Relaxed crystal structures

AgZnAlTe3 (Cm), relaxed in r2SCAN+rVV10:
{"group": "Cm", "cell": {"a": 14.497, "b": 4.329, "c": 6.267, "beta": 115.61}, "sites": [["Ag", "2a", 0, 0, 0], ["Zn", "2a", 0.3336, 0, 0.3389], ["Al", "2a", 0.665, 0, 0.6554], ["Te", "2a", 0.1728, 0, 0.9144], ["Te", "2a", 0.4983, 0, 0.2708], ["Te", "2a", 0.8267, 0, 0.5714]]}

AgCuSiSe3 (Cc), relaxed in r2SCAN+rVV10:
{"group": "Cc", "cell": {"a": 6.864, "b": 12.074, "c": 6.876, "beta": 110.82}, "sites": [["Si", "4a", 0, 0.0809, 0], ["Cu", "4a", -0.0266, 0.4098, -0.0322], ["Ag", "4a", -0.0364, 0.7535, -0.0197], ["Se", "4a", 0.3492, 0.0679, 0.1002], ["Se", "4a", 0.3512, 0.4336, 0.1277], ["Se", "4a", 0.375, 0.7391, 0.0764]]}

AgBeAlTe3 (Cm), relaxed in r2SCAN+rVV10:
{"group": "Cm", "cell": {"a": 14.146, "b": 4.193, "c": 6.155, "beta": 115.76}, "sites": [["Ag", "2a", 0, 0, 0], ["Be", "2a", 0.3372, 0, 0.3462], ["Al", "2a", 0.6706, 0, 0.6674], ["Te", "2a", 0.1844, 0, 0.9447], ["Te", "2a", 0.4944, 0, 0.2875], ["Te", "2a", 0.8291, 0, 0.5541]]}

AgBeGaTe3 (Cm), relaxed in r2SCAN+rVV10:
{"group": "Cm", "cell": {"a": 14.133, "b": 4.193, "c": 6.144, "beta": 115.89}, "sites": [["Ag", "2a", 0, 0, 0], ["Be", "2a", 0.3359, 0, 0.345], ["Ga", "2a", 0.6699, 0, 0.6654], ["Te", "2a", 0.1832, 0, 0.9442], ["Te", "2a", 0.4926, 0, 0.2838], ["Te", "2a", 0.829, 0, 0.5535]]}

AgBeGaTe3 (Cm), relaxed in r2SCAN+rVV10:
{"group": "Cm", "cell": {"a": 22.323, "b": 4.18, "c": 7.033, "beta": 89.82}, "sites": [["Ag", "2a", 0, 0, 0], ["Ag", "2a", 0.2262, 0, 0.4955], ["Be", "2a", 0.6676, 0, -0.0014], ["Be", "2a", 0.891, 0, 0.5124], ["Ga", "2a", 0.329, 0, 0.0043], ["Ga", "2a", 0.5605, 0, 0.495], ["Te", "2a", 0.5683, 0, 0.1296], ["Te", "2a", 0.2177, 0, 0.1087], ["Te", "2a", 0.8862, 0, 0.1545], ["Te", "2a", 0.9954, 0, 0.6111], ["Te", "2a", 0.6633, 0, 0.6568], ["Te", "2a", 0.3429, 0, 0.6277]]}

AgBeGaTe3 (Cc), relaxed in r2SCAN+rVV10:
{"group": "Cc", "cell": {"a": 7.442, "b": 12.709, "c": 7.444, "beta": 111.58}, "sites": [["Ga", "4a", 0, 0.0882, 0], ["Be", "4a", -0.0084, 0.4217, -0.009], ["Ag", "4a", -0.0047, 0.748, -0.0023], ["Te", "4a", 0.3801, 0.0693, 0.1346], ["Te", "4a", 0.3516, 0.4242, 0.1153], ["Te", "4a", 0.3904, 0.7632, 0.1021]]}

BaLuAgTe3 (Cmcm), relaxed in r2SCAN+rVV10:
{"group": "Cmcm", "cell": {"a": 4.465, "b": 14.888, "c": 11.303}, "sites": [["Ba", "4c", 0, 0.7561, 0.25], ["Lu", "4a", 0, 0, 0], ["Ag", "4c", 0, 0.4667, 0.25], ["Te", "8f", 0, 0.3626, 0.0468], ["Te", "4c", 0, 0.0784, 0.25]]}

LiAgSiTe3 (Cc), relaxed in r2SCAN+rVV10:
{"group": "Cc", "cell": {"a": 7.396, "b": 13.394, "c": 7.309, "beta": 103.34}, "sites": [["Si", "4a", 0, 0.0809, 0], ["Li", "4a", -0.0348, 0.4061, -0.0532], ["Ag", "4a", -0.0082, 0.7609, -0.0063], ["Te", "4a", 0.3422, 0.0788, 0.0686], ["Te", "4a", 0.3582, 0.4302, 0.1393], ["Te", "4a", 0.373, 0.7364, 0.1047]]}

AgBeGaTe3 (Cc), relaxed in r2SCAN+rVV10:
{"group": "Cc", "cell": {"a": 12.703, "b": 7.374, "c": 6.99, "beta": 89.84}, "sites": [["Ag", "4a", 0.167, 0.3268, 0], ["Be", "4a", 0.8312, 0.3441, -0.0043], ["Ga", "4a", -0.0041, 0.1691, 0.4886], ["Te", "4a", 0.1741, 0.3112, 0.3924], ["Te", "4a", 0.8385, 0.3566, 0.3483], ["Te", "4a", 0.9819, 0.1705, 0.87]]}

AgBeGaTe3 (P212121), relaxed in r2SCAN+rVV10:
{"group": "P2_12_12_1", "cell": {"a": 7.239, "b": 12.712, "c": 7.395}, "sites": [["Ag", "4a", 0.1505, 0.2562, 0.327], ["Ga", "4a", 0.1506, 0.095, 0.8418], ["Be", "4a", 0.1612, 0.4148, 0.8384], ["Te", "4a", 0.2728, 0.2612, 0.6822], ["Te", "4a", 0.317, 0.0834, 0.1578], ["Te", "4a", 0.2885, 0.4287, 0.1435]]}
